Relaxed structures from a DFT study of interstitial H in amorphous Ga-Zn oxide (Ga:Zn = 5:1)

They can include metastable forms and reference structures, such as a clean host or a free molecule. Learned potentials proposed many of the starting structures, and made any amorphous part.

A periodic cell (Ga60HO102Zn12, charge +1), relaxed in r2SCAN:
175
Lattice="12.8299 0 0 0 12.8299 0 0 0 12.8299" pbc="T T T"
O 10.088 12.306 0.034
Ga 5.488 3.717 0.161
O 10.106 4.616 0.157
O 12.112 6.495 0.167
Ga 11.029 7.988 0.268
O 0.16 3.976 0.424
Ga 5.479 6.978 0.45
O 3.927 0.758 0.627
O 3.109 3.287 0.606
Ga 0.309 2.188 0.811
O 0.012 11.384 0.785
O 4.761 5.301 0.855
O 4.173 8.235 0.87
O 11.475 1.46 1.003
Ga 8.563 4.066 0.979
Ga 7.184 1.291 1.131
Ga 3.926 11.866 1.054
Ga 2.938 5.054 1.155
O 5.567 11.039 1.176
Ga 8.848 11.415 1.246
O 8.841 2.239 1.32
Ga 11.66 5.004 1.267
H 1.737 11.175 1.349
Ga 8.354 8.241 1.413
O 5.907 2.559 1.521
Ga 11.534 12.498 1.518
O 6.797 7.229 1.663
Ga 3.251 1.89 1.828
O 1.401 8.027 1.806
Zn 0.079 9.549 1.846
O 2.555 10.89 1.812
O 11.168 8.677 2.031
O 8.016 9.93 2.121
O 7.578 12.599 2.072
O 1.433 1.555 2.181
Zn 3.149 8.927 2.344
O 9.121 6.93 2.523
O 10.288 11.485 2.491
O 7.983 4.483 2.622
Zn 10.252 2.195 2.678
O 11.184 3.855 2.722
O 2.196 5.184 2.819
Ga 6.596 10.984 2.843
O 12.115 6.161 2.887
Ga 1.078 6.669 3.081
Ga 7.398 6.17 3.167
Zn 6.409 3.424 3.258
O 12.069 0.415 3.368
Ga 10.64 7.483 3.364
O 3.763 2.483 3.457
O 4.534 12.409 3.493
O 12.635 10.244 3.66
O 5.417 9.815 3.763
Ga 0.919 0.978 3.909
Ga 10.804 10.431 3.903
O 5.942 5.115 3.953
O 2.783 9.705 4.144
O 9.483 1.182 4.217
O 6.435 1.758 4.23
Zn 2.369 3.769 4.197
Ga 11.406 4.834 4.287
Ga 4.68 1.172 4.396
O 4.239 7.317 4.473
O 9.991 8.919 4.501
O 7.305 11.644 4.532
Ga 7.79 0.594 4.598
O 7.286 7.355 4.613
Ga 4.168 10.957 4.56
Ga 1.205 10.656 4.698
O 1.052 2.543 4.848
O 1.333 7.163 4.798
O 1.794 12.399 4.768
Ga 10.999 0.414 4.888
O 10.539 6.363 4.913
Ga 5.739 8.444 5.025
Ga 4.735 5.684 5.147
O 10.637 3.563 5.48
O 0.085 4.822 5.506
Ga 2.755 8.23 5.481
O 10.794 11.516 5.46
Ga 8.556 8.355 5.567
O 3.542 4.37 5.681
Ga 12.436 3.007 6.022
O 12.269 1.039 6.055
O 3.95 1.392 6.111
O 7.071 9.336 6.074
O 1.361 9.656 6.226
O 4.18 11.406 6.342
Ga 7.223 11.273 6.405
O 7.47 0.382 6.503
Ga 1.104 5.989 6.535
O 4.409 8.803 6.46
Ga 10.917 6.767 6.645
Zn 2.727 12.711 6.585
Ga 4.268 3.065 6.766
O 5.412 6.071 6.928
O 6.155 3.246 6.984
O 2.57 7.05 6.979
O 9.473 7.81 7.085
O 12.61 7.252 7.222
O 8.814 10.643 7.202
Ga 9.993 3.881 7.271
Ga 10.489 11.262 7.288
O 8.432 5.232 7.469
Ga 0.245 9.008 7.488
Ga 7.286 1.844 7.568
O 11.673 2.902 7.745
Ga 6.684 4.946 7.657
Ga 4.63 10.178 7.825
O 1.227 12.255 7.782
Ga 12.565 0.618 7.857
O 8.952 2.476 7.943
Ga 4.211 7.2 7.864
O 10.798 5.485 7.992
O 11.519 9.891 8.019
O 1.203 4.748 8.058
O 6.379 10.78 8.095
O 10.933 12.733 8.275
Ga 7.811 9.564 8.431
O 3.877 3.346 8.567
Ga 9.105 6.611 8.735
O 7.529 7.77 8.939
O 4.583 8.625 8.993
O 1.269 9.209 8.995
Zn 0.002 3.468 9.144
Ga 1.698 10.975 9.056
O 3.537 11.216 9.101
Zn 9.916 1.343 9.249
O 6.397 1.614 9.242
Ga 2.662 4.686 9.162
O 0.336 1.526 9.352
O 3.533 6.254 9.391
O 6.361 4.626 9.501
Zn 12.077 6.311 9.452
O 10.589 7.537 9.644
Ga 10.646 9.322 9.627
Ga 5.35 3.09 9.685
O 8.944 10 9.825
Zn 2.257 7.686 9.885
O 8.771 12.781 10.103
Zn 6.027 8.046 10.187
O 8.986 5.403 10.342
O 3.096 0.908 10.509
Ga 7.122 0.549 10.602
Ga 1.221 0.64 10.639
O 11.994 4.554 10.562
O 0.745 6.622 10.635
Ga 4.025 12.145 10.641
O 1.983 3.832 10.701
O 0.946 11.635 10.676
O 10.075 2.442 10.877
O 11.117 10.618 10.899
Ga 7.273 5.351 10.991
O 5.825 12.131 10.988
Ga 10.258 4.24 11.138
Ga 9.376 11.358 11.14
O 4.756 3.035 11.413
O 6.166 6.684 11.568
O 2.292 8.611 11.6
O 5.574 9.307 11.596
Ga 2.943 2.467 11.705
Ga 0.73 4.956 11.663
Ga 12.661 10.714 11.884
O 3.559 11.139 12.134
O 7.518 1.281 12.187
O 1.263 1.586 12.19
Ga 3.826 9.289 12.194
Ga 6.277 10.828 12.286
Zn 9.687 1.4 12.441
O 8.063 10.925 12.396
O 7.231 4.26 12.49
O 12.582 8.955 12.479
Ga 1.058 7.545 12.562
O 1.994 5.931 12.737
O 9.315 8.261 12.7

A periodic cell (Ga60HO102Zn12, charge +1), relaxed in HSE06:
175
Lattice="12.8299 0 0 0 12.8299 0 0 0 12.8299" pbc="T T T"
O 10.085 12.298 0.034
Ga 5.488 3.713 0.159
O 10.1 4.614 0.157
O 12.104 6.494 0.176
Ga 11.034 7.989 0.284
O 0.143 3.967 0.417
Ga 5.481 6.97 0.451
O 3.917 0.749 0.64
O 3.103 3.279 0.603
Ga 0.3 2.182 0.8
O 4.75 5.296 0.837
O 0.009 11.383 0.783
O 4.187 8.238 0.864
O 11.476 1.446 1.003
Ga 8.558 4.066 0.975
Ga 3.925 11.858 1.042
Ga 7.19 1.294 1.131
Ga 2.934 5.045 1.151
O 5.565 11.044 1.173
Ga 8.845 11.414 1.243
O 8.842 2.244 1.321
Ga 11.656 4.999 1.268
Ga 8.351 8.243 1.421
H 1.733 11.177 1.35
O 5.919 2.563 1.516
Ga 11.529 12.489 1.516
O 6.8 7.221 1.659
Ga 3.227 1.882 1.823
O 1.403 8.017 1.81
Zn 0.08 9.544 1.85
O 2.554 10.887 1.796
O 11.176 8.669 2.042
O 8.008 9.934 2.115
O 7.575 12.595 2.056
O 1.415 1.553 2.175
Zn 3.14 8.924 2.333
O 9.114 6.944 2.539
O 10.29 11.474 2.485
O 7.983 4.495 2.612
Zn 10.25 2.197 2.682
O 11.176 3.864 2.726
O 2.195 5.176 2.812
Ga 6.598 10.992 2.843
O 12.117 6.157 2.887
Ga 1.078 6.656 3.079
Ga 7.396 6.174 3.17
Zn 6.423 3.427 3.258
O 12.056 0.419 3.371
O 3.749 2.463 3.448
Ga 10.639 7.482 3.369
O 4.532 12.406 3.512
O 12.639 10.252 3.66
O 5.429 9.822 3.77
Ga 0.906 0.979 3.904
Ga 10.811 10.432 3.903
O 5.953 5.117 3.96
O 2.792 9.708 4.144
O 9.481 1.181 4.23
O 6.431 1.764 4.236
Zn 2.374 3.759 4.203
Ga 11.412 4.839 4.289
Ga 4.679 1.174 4.393
O 4.252 7.313 4.483
O 9.992 8.923 4.498
O 7.296 11.666 4.534
Ga 7.787 0.609 4.62
O 7.284 7.356 4.618
Ga 4.178 10.951 4.567
Ga 1.213 10.654 4.692
O 1.033 2.543 4.84
O 1.349 7.152 4.79
O 1.774 12.402 4.766
Ga 10.999 0.413 4.892
O 10.559 6.37 4.915
Ga 5.745 8.449 5.025
Ga 4.748 5.684 5.152
O 10.638 3.577 5.485
O 0.089 4.821 5.506
Ga 2.762 8.225 5.473
O 10.794 11.517 5.458
Ga 8.558 8.356 5.558
O 3.566 4.359 5.674
Ga 12.429 3.011 6.022
O 12.258 1.046 6.064
O 3.953 1.398 6.107
O 7.083 9.346 6.06
O 1.352 9.646 6.211
O 4.17 11.395 6.346
Ga 7.232 11.275 6.4
O 7.467 0.389 6.513
Ga 1.099 5.996 6.534
O 4.414 8.803 6.453
Ga 10.915 6.772 6.648
Zn 2.728 12.709 6.573
Ga 4.277 3.062 6.77
O 5.411 6.065 6.936
O 6.158 3.245 7.003
O 2.575 7.047 6.967
O 9.468 7.808 7.074
O 12.609 7.26 7.208
O 8.817 10.653 7.201
Ga 9.997 3.885 7.274
Ga 10.494 11.26 7.284
O 8.426 5.233 7.486
Ga 0.248 9.01 7.481
Ga 7.291 1.847 7.581
O 11.673 2.918 7.742
Ga 6.682 4.945 7.669
Ga 4.636 10.174 7.821
O 1.233 12.251 7.787
Ga 12.572 0.604 7.854
O 8.955 2.48 7.942
Ga 4.207 7.2 7.857
O 10.79 5.493 7.988
O 11.521 9.89 8.016
O 1.208 4.753 8.056
O 6.383 10.773 8.08
O 10.941 12.727 8.269
Ga 7.819 9.573 8.425
O 3.884 3.352 8.569
Ga 9.101 6.616 8.733
O 7.542 7.788 8.943
O 4.597 8.62 8.977
O 1.273 9.215 8.983
Zn 0.008 3.467 9.138
Ga 1.704 10.976 9.062
O 3.54 11.209 9.108
Zn 9.918 1.342 9.249
Ga 2.663 4.687 9.157
O 0.342 1.519 9.341
O 6.407 1.622 9.254
O 3.518 6.26 9.378
O 6.361 4.627 9.51
Zn 12.055 6.31 9.475
O 10.58 7.548 9.63
Ga 10.644 9.33 9.62
Ga 5.352 3.092 9.69
O 8.952 10.015 9.814
Zn 2.241 7.682 9.89
O 8.776 12.787 10.119
Zn 6.033 8.05 10.188
O 8.987 5.405 10.349
O 3.093 0.901 10.519
Ga 1.221 0.639 10.634
Ga 7.126 0.55 10.61
O 11.991 4.551 10.562
Ga 4.03 12.142 10.64
O 1.983 3.839 10.698
O 0.732 6.622 10.651
O 0.94 11.636 10.677
O 10.081 2.444 10.881
O 11.116 10.609 10.905
Ga 7.276 5.353 10.995
O 5.825 12.139 10.995
Ga 10.256 4.239 11.141
Ga 9.377 11.355 11.143
O 4.751 3.036 11.413
O 6.175 6.688 11.573
O 2.302 8.593 11.608
O 5.572 9.319 11.587
Ga 2.938 2.471 11.7
Ga 0.724 4.951 11.664
Ga 12.658 10.711 11.888
O 3.565 11.132 12.127
O 7.518 1.283 12.191
O 1.257 1.592 12.178
Ga 3.832 9.284 12.19
Ga 6.278 10.83 12.286
Zn 9.687 1.396 12.442
O 8.062 10.926 12.392
O 7.226 4.263 12.489
O 12.586 8.954 12.49
Ga 1.052 7.537 12.559
O 1.975 5.92 12.747
O 9.322 8.261 12.722

A periodic cell (Ga60HO102Zn12, charge -1), relaxed in r2SCAN:
175
Lattice="12.8299 0 0 0 12.8299 0 0 0 12.8299" pbc="T T T"
Ga 1.153 7.599 0.009
Ga 5.511 3.681 0.111
O 10.101 4.675 0.12
O 12.157 6.625 0.226
O 0.125 4.053 0.371
Ga 5.538 6.953 0.384
Ga 11.214 8.218 0.478
O 3.128 3.287 0.573
O 0.059 11.609 0.687
O 3.867 0.64 0.822
Ga 0.254 2.265 0.77
O 4.813 5.261 0.805
O 11.428 1.511 0.9
Ga 8.574 4.072 0.944
O 4.183 7.987 1.023
Ga 7.189 1.281 1.078
Ga 2.988 5.08 1.121
Ga 11.649 5.079 1.242
Ga 8.845 11.406 1.209
O 8.84 2.247 1.265
O 5.578 11.022 1.273
Ga 3.845 11.756 1.274
Ga 8.432 8.23 1.387
Ga 11.518 12.55 1.447
O 5.914 2.544 1.483
O 6.897 7.179 1.576
O 2.823 10.268 1.596
Ga 3.174 1.914 1.824
Zn 0.85 9.969 1.785
O 1.43 7.976 1.864
O 7.602 12.613 2.022
O 8.057 9.898 2.098
O 1.35 1.711 2.194
O 11.275 8.79 2.266
O 10.314 11.501 2.42
O 9.19 6.911 2.498
Zn 10.275 2.173 2.631
O 7.978 4.469 2.591
O 11.148 3.879 2.674
Zn 3.777 8.838 2.707
O 2.22 5.168 2.784
O 12.121 6.151 2.918
Ga 6.656 10.919 2.862
Ga 7.435 6.164 3.132
Ga 1.1 6.665 3.09
Zn 6.389 3.403 3.227
O 11.989 0.553 3.282
O 3.754 2.482 3.447
Ga 10.67 7.463 3.415
O 0.013 10.477 3.487
Ga 10.989 10.277 3.641
O 4.405 12.313 3.581
O 5.434 9.745 3.793
Ga 0.832 1.042 3.895
O 5.95 5.115 3.925
O 6.406 1.69 4.145
O 9.481 1.193 4.17
Zn 2.358 3.77 4.164
Ga 11.367 4.815 4.265
O 2.857 9.758 4.288
Ga 4.643 1.128 4.351
O 4.249 7.35 4.436
O 7.577 11.554 4.404
Ga 7.804 0.545 4.495
O 7.337 7.359 4.571
O 10.085 8.916 4.553
Ga 1.269 10.725 4.75
Ga 10.959 0.32 4.811
O 1.396 7.074 4.824
O 1.72 12.508 4.767
O 1.053 2.572 4.882
O 10.481 6.32 4.926
Ga 4.296 10.954 4.863
Ga 4.719 5.692 5.097
Ga 5.791 8.401 5.107
O 10.894 11.412 5.351
O 10.588 3.555 5.468
O 0.01 4.832 5.515
Ga 2.71 8.28 5.539
Ga 8.619 8.365 5.544
O 3.537 4.379 5.647
H 5.619 11.56 5.762
O 12.195 1.043 5.985
Ga 12.392 3.001 5.993
O 3.952 1.37 6.096
O 7.126 9.268 6.136
O 1.168 9.555 6.145
Ga 7.135 11.269 6.318
O 7.513 0.401 6.407
Ga 1.106 5.983 6.512
O 4.463 8.777 6.491
Zn 2.568 0.013 6.582
Ga 10.91 6.719 6.649
O 3.557 11.197 6.58
Ga 4.251 3.06 6.726
O 6.141 3.242 6.924
O 5.404 6.085 6.881
O 2.557 7.081 7.013
O 9.48 7.79 7.089
O 12.593 7.221 7.245
O 8.749 10.722 7.195
Ga 10.466 11.243 7.167
Ga 9.959 3.872 7.253
O 8.404 5.253 7.443
Ga 7.269 1.822 7.495
Ga 0.187 8.996 7.535
Ga 6.66 4.938 7.615
O 11.67 2.848 7.729
Ga 12.45 0.704 7.841
O 1.102 12.323 7.79
O 8.908 2.496 7.937
Ga 4.215 7.22 7.867
Ga 4.523 10.221 7.922
O 1.238 4.683 7.966
O 10.79 5.429 7.976
O 11.458 9.893 8.014
O 6.299 10.756 8.126
O 10.847 12.733 8.192
Ga 7.749 9.584 8.385
O 3.86 3.341 8.526
Ga 9.044 6.65 8.717
O 7.456 7.793 8.949
O 4.463 8.648 9.048
O 1.264 9.258 8.995
Ga 1.656 11.041 9.027
Zn 12.822 3.497 9.12
Ga 2.653 4.726 9.124
Zn 9.851 1.319 9.22
O 6.375 1.571 9.178
O 3.475 11.253 9.227
O 0.261 1.55 9.383
O 6.353 4.577 9.45
O 3.59 6.24 9.382
Zn 12.072 6.339 9.395
Ga 5.332 3.047 9.634
O 10.558 7.531 9.6
Ga 10.594 9.321 9.615
O 8.892 9.983 9.812
Zn 2.331 7.752 9.978
O 8.745 12.766 10.1
O 8.967 5.412 10.298
Zn 5.928 8.142 10.252
O 0.817 6.554 10.435
O 3.068 0.946 10.54
O 11.976 4.58 10.539
Ga 7.082 0.509 10.571
Ga 1.183 0.676 10.65
O 1.967 3.864 10.654
O 0.907 11.681 10.656
Ga 3.973 12.165 10.743
O 10.033 2.47 10.823
Ga 7.256 5.322 10.926
O 11.088 10.572 10.919
O 5.799 12.103 10.991
Ga 10.247 4.264 11.101
Ga 9.328 11.323 11.136
O 4.748 3.026 11.368
O 6.192 6.673 11.502
Ga 0.732 5.042 11.601
Ga 2.904 2.535 11.658
O 2.336 8.555 11.735
O 5.463 9.219 11.827
Ga 12.643 10.789 11.888
O 7.457 1.336 12.12
O 1.243 1.655 12.182
O 3.617 11.188 12.227
Ga 6.179 10.812 12.335
Zn 9.659 1.412 12.377
O 7.246 4.255 12.444
O 7.987 10.936 12.382
O 12.732 9.099 12.636
Ga 3.688 9.345 12.625
O 2.011 5.93 12.701
O 9.518 8.455 12.788
O 10.042 12.32 12.795

A periodic cell (Ga60HO102Zn12, charge -1), relaxed in HSE06:
175
Lattice="12.8299 0 0 0 12.8299 0 0 0 12.8299" pbc="T T T"
Ga 1.145 7.586 0.009
Ga 5.508 3.676 0.113
O 10.096 4.67 0.123
O 12.149 6.62 0.237
O 0.11 4.04 0.367
Ga 5.54 6.933 0.396
Ga 11.216 8.213 0.491
O 3.12 3.272 0.574
O 0.048 11.602 0.679
O 3.853 0.633 0.822
Ga 0.249 2.253 0.762
O 4.795 5.252 0.796
O 11.43 1.498 0.909
Ga 8.57 4.072 0.944
O 4.21 8.007 1.009
Ga 7.195 1.287 1.077
Ga 2.973 5.06 1.119
Ga 11.646 5.072 1.245
Ga 8.841 11.403 1.205
Ga 3.829 11.743 1.217
O 8.841 2.253 1.27
O 5.566 11.031 1.256
Ga 8.425 8.235 1.404
Ga 11.514 12.539 1.444
O 5.922 2.546 1.482
O 6.9 7.169 1.58
O 2.819 10.27 1.584
Ga 3.16 1.899 1.825
Zn 0.848 9.958 1.782
O 1.426 7.962 1.856
O 7.592 12.605 1.994
O 8.034 9.907 2.09
O 1.341 1.694 2.183
O 11.281 8.783 2.275
O 10.315 11.487 2.411
O 9.181 6.927 2.52
Zn 10.275 2.177 2.639
O 7.98 4.48 2.587
O 11.143 3.887 2.681
Zn 3.804 8.87 2.69
O 2.213 5.157 2.78
O 12.122 6.149 2.918
Ga 6.644 10.95 2.855
Ga 7.435 6.168 3.141
Ga 1.101 6.657 3.086
Zn 6.405 3.409 3.228
O 11.985 0.544 3.286
O 3.741 2.458 3.445
Ga 10.671 7.462 3.42
O 0.014 10.473 3.487
Ga 10.994 10.274 3.64
O 4.434 12.319 3.615
O 5.437 9.756 3.788
Ga 0.827 1.036 3.887
O 5.961 5.118 3.935
O 9.482 1.189 4.184
O 6.411 1.707 4.165
Zn 2.365 3.76 4.172
Ga 11.377 4.821 4.269
O 2.864 9.758 4.285
Ga 4.652 1.135 4.365
O 4.263 7.346 4.442
O 7.557 11.586 4.4
Ga 7.803 0.566 4.532
O 10.081 8.919 4.548
O 7.333 7.359 4.58
Ga 1.276 10.72 4.74
Ga 10.963 0.318 4.815
O 1.405 7.069 4.814
O 1.711 12.505 4.764
O 1.032 2.569 4.864
O 10.503 6.327 4.93
Ga 4.301 10.952 4.865
Ga 4.734 5.695 5.106
Ga 5.794 8.411 5.099
O 10.89 11.413 5.351
O 10.592 3.567 5.473
O 0.021 4.827 5.514
Ga 2.72 8.273 5.522
Ga 8.617 8.368 5.539
O 3.562 4.37 5.64
H 5.62 11.562 5.794
O 12.191 1.045 5.995
Ga 12.387 3 5.991
O 3.951 1.384 6.102
O 7.132 9.282 6.116
O 1.172 9.552 6.132
Ga 7.137 11.269 6.315
O 7.51 0.409 6.428
Ga 1.098 5.992 6.51
O 4.467 8.78 6.479
Zn 2.575 0.004 6.574
O 3.569 11.193 6.578
Ga 4.259 3.064 6.737
Ga 10.906 6.728 6.654
O 5.401 6.08 6.894
O 6.144 3.247 6.951
O 2.562 7.078 6.994
O 9.472 7.789 7.08
O 12.591 7.23 7.232
O 8.752 10.724 7.19
Ga 10.468 11.239 7.164
Ga 9.969 3.874 7.257
Ga 7.274 1.831 7.513
O 8.4 5.257 7.467
Ga 0.192 9 7.521
Ga 6.66 4.943 7.632
O 11.669 2.859 7.723
Ga 12.459 0.684 7.837
O 1.111 12.316 7.794
O 8.913 2.502 7.939
Ga 4.206 7.222 7.859
Ga 4.537 10.215 7.913
O 1.239 4.693 7.97
O 10.786 5.437 7.973
O 11.463 9.892 8.007
O 6.308 10.746 8.128
O 10.853 12.727 8.188
Ga 7.76 9.593 8.385
O 3.868 3.352 8.533
Ga 9.04 6.656 8.719
O 7.471 7.809 8.955
O 4.482 8.643 9.026
O 1.265 9.261 8.98
Ga 1.664 11.038 9.029
Zn 12.825 3.492 9.113
Ga 2.65 4.725 9.124
Zn 9.856 1.319 9.22
O 6.382 1.585 9.194
O 3.481 11.249 9.22
O 0.268 1.542 9.367
O 3.564 6.251 9.371
Zn 12.05 6.332 9.413
O 6.351 4.586 9.466
Ga 5.334 3.056 9.644
O 10.55 7.541 9.588
Ga 10.599 9.329 9.606
O 8.905 9.998 9.801
Zn 2.3 7.74 9.98
O 8.745 12.772 10.111
Zn 5.933 8.142 10.249
O 8.968 5.417 10.311
O 3.062 0.939 10.546
O 11.971 4.57 10.538
O 0.793 6.551 10.456
Ga 7.085 0.517 10.581
Ga 1.182 0.672 10.642
O 0.901 11.679 10.65
O 1.968 3.865 10.654
Ga 3.977 12.162 10.731
O 10.039 2.47 10.831
Ga 7.26 5.331 10.938
O 11.091 10.568 10.917
O 5.795 12.122 11.009
Ga 10.244 4.261 11.107
Ga 9.335 11.326 11.134
O 4.743 3.026 11.372
O 6.199 6.682 11.515
Ga 0.724 5.031 11.602
Ga 2.898 2.531 11.657
O 2.336 8.532 11.74
O 5.457 9.249 11.795
Ga 12.643 10.782 11.885
O 7.461 1.344 12.124
O 1.232 1.656 12.168
O 3.587 11.176 12.2
Ga 6.191 10.815 12.332
Zn 9.661 1.41 12.383
O 7.994 10.93 12.374
O 7.238 4.262 12.451
O 12.728 9.093 12.636
Ga 3.696 9.334 12.597
O 1.993 5.913 12.711
O 9.519 8.446 12.815
O 10.039 12.316 12.795

A periodic cell (Ga60HO102Zn12, charge +1), relaxed in r2SCAN:
175
Lattice="12.8299 0 0 0 12.8299 0 0 0 12.8299" pbc="T T T"
O 9.529 8.475 0.006
Ga 5.515 3.623 0.122
O 10.094 4.67 0.13
Ga 1.162 7.577 0.053
O 12.183 6.642 0.274
O 0.112 4.046 0.381
Ga 5.531 6.872 0.44
Ga 11.222 8.222 0.523
O 3.102 3.23 0.558
Ga 0.229 2.25 0.745
O 0.107 11.674 0.668
O 3.625 0.44 0.826
O 4.8 5.193 0.839
O 11.406 1.503 0.904
Ga 8.576 4.06 0.961
O 4.216 7.985 0.983
Ga 7.23 1.246 1.137
Ga 2.965 5.015 1.134
Ga 8.877 11.377 1.206
O 8.843 2.237 1.32
Ga 11.634 5.065 1.261
O 5.599 11.058 1.257
Ga 8.431 8.196 1.414
O 5.871 2.446 1.48
O 2.882 10.298 1.471
Ga 11.534 12.553 1.46
O 6.883 7.174 1.619
Zn 0.844 10.001 1.746
Ga 3.964 11.778 1.736
Ga 3.096 1.845 1.779
O 1.528 7.966 1.937
O 8.097 9.881 2.147
O 7.634 12.56 2.086
O 1.285 1.702 2.198
O 11.284 8.756 2.318
O 10.337 11.479 2.416
O 9.178 6.876 2.525
O 7.925 4.452 2.588
Zn 3.478 8.591 2.64
Zn 10.266 2.157 2.693
O 11.117 3.871 2.689
O 2.211 5.151 2.803
O 12.107 6.133 2.928
Ga 6.7 10.882 2.857
Ga 1.069 6.622 3.123
Zn 6.328 3.41 3.194
Ga 7.42 6.147 3.163
O 11.955 0.559 3.309
O 3.696 2.439 3.393
Ga 10.642 7.441 3.454
O 0.008 10.477 3.456
O 4.367 12.316 3.539
Ga 10.985 10.242 3.634
O 5.426 9.751 3.744
Ga 0.81 1.033 3.922
O 5.917 5.117 3.932
O 9.43 1.124 4.224
O 6.352 1.71 4.159
Zn 2.33 3.742 4.168
O 2.779 9.751 4.205
Ga 11.353 4.801 4.283
Ga 4.598 1.168 4.364
O 4.202 7.358 4.411
O 7.198 11.636 4.545
Ga 7.73 0.582 4.572
O 7.308 7.356 4.598
O 10.042 8.916 4.563
Ga 4.233 10.838 4.69
Ga 10.941 0.293 4.844
O 1.344 7.112 4.84
Ga 1.202 10.727 4.756
O 1.751 12.483 4.769
O 1.046 2.549 4.913
O 10.479 6.312 4.955
Ga 4.685 5.7 5.096
Ga 5.764 8.405 5.058
O 10.938 11.374 5.361
O 10.576 3.535 5.465
O 0.019 4.817 5.506
Ga 2.69 8.271 5.535
O 3.513 4.383 5.638
Ga 8.579 8.386 5.57
O 12.197 1.023 5.995
Ga 12.377 2.994 6.013
O 3.926 1.417 6.085
O 7.067 9.329 6.086
O 1.291 9.638 6.226
O 4.39 8.874 6.402
Ga 7.229 11.287 6.431
O 4.223 11.482 6.377
O 7.422 0.392 6.48
Ga 1.087 5.975 6.517
Zn 2.705 12.758 6.572
Ga 4.232 3.093 6.744
Ga 10.889 6.757 6.669
O 5.377 6.117 6.878
O 6.121 3.262 6.963
O 2.565 7.068 7.001
O 9.444 7.811 7.11
O 12.595 7.235 7.227
O 8.828 10.641 7.178
Ga 10.539 11.195 7.185
Ga 9.951 3.877 7.257
O 8.39 5.25 7.46
Ga 7.25 1.853 7.55
Ga 6.642 4.973 7.625
Ga 0.249 8.973 7.555
O 11.625 2.882 7.733
O 1.201 12.254 7.729
Ga 12.527 0.613 7.801
Ga 4.642 10.21 7.826
O 8.911 2.477 7.933
Ga 4.189 7.204 7.9
O 1.211 4.716 7.988
O 10.766 5.459 7.986
O 11.526 9.865 8.046
O 6.396 10.792 8.109
O 10.909 12.69 8.203
Ga 7.817 9.55 8.428
O 3.847 3.387 8.54
Ga 9.05 6.626 8.743
O 7.472 7.792 8.992
O 4.594 8.664 8.958
O 1.323 9.225 9.021
Ga 1.688 11.007 9.034
O 3.53 11.292 9.012
Zn 12.799 3.49 9.109
Ga 2.628 4.753 9.136
Zn 9.899 1.312 9.199
O 6.362 1.604 9.224
O 0.318 1.541 9.283
O 3.548 6.284 9.425
Zn 12.051 6.308 9.414
O 6.32 4.64 9.472
Ga 5.322 3.096 9.644
O 10.556 7.52 9.622
Ga 10.634 9.302 9.644
O 8.94 9.996 9.826
Zn 2.277 7.726 10.053
O 8.757 12.764 10.082
O 8.957 5.4 10.32
Zn 5.919 8.161 10.292
O 3.056 0.968 10.471
O 11.966 4.557 10.548
O 0.765 6.569 10.496
Ga 4.042 12.239 10.512
Ga 7.123 0.554 10.591
Ga 1.171 0.683 10.602
O 0.886 11.685 10.61
O 1.945 3.883 10.654
O 10.037 2.447 10.829
Ga 7.248 5.346 10.957
O 11.111 10.542 10.953
O 5.79 12.166 10.999
Ga 10.235 4.243 11.11
Ga 9.355 11.339 11.143
O 4.737 3.008 11.373
Ga 2.88 2.551 11.616
Ga 0.707 5.037 11.624
O 6.222 6.73 11.56
O 5.339 9.396 11.739
O 2.319 8.563 11.788
Ga 12.655 10.798 11.9
O 3.348 11.218 11.903
O 1.222 1.651 12.14
O 7.51 1.278 12.18
Ga 6.204 10.87 12.325
Zn 9.689 1.411 12.406
O 7.999 10.918 12.387
H 2.761 11.768 12.442
O 7.232 4.239 12.457
O 2.012 5.909 12.726
Ga 3.675 9.388 12.657
O 12.769 9.145 12.768
O 10.058 12.297 12.794
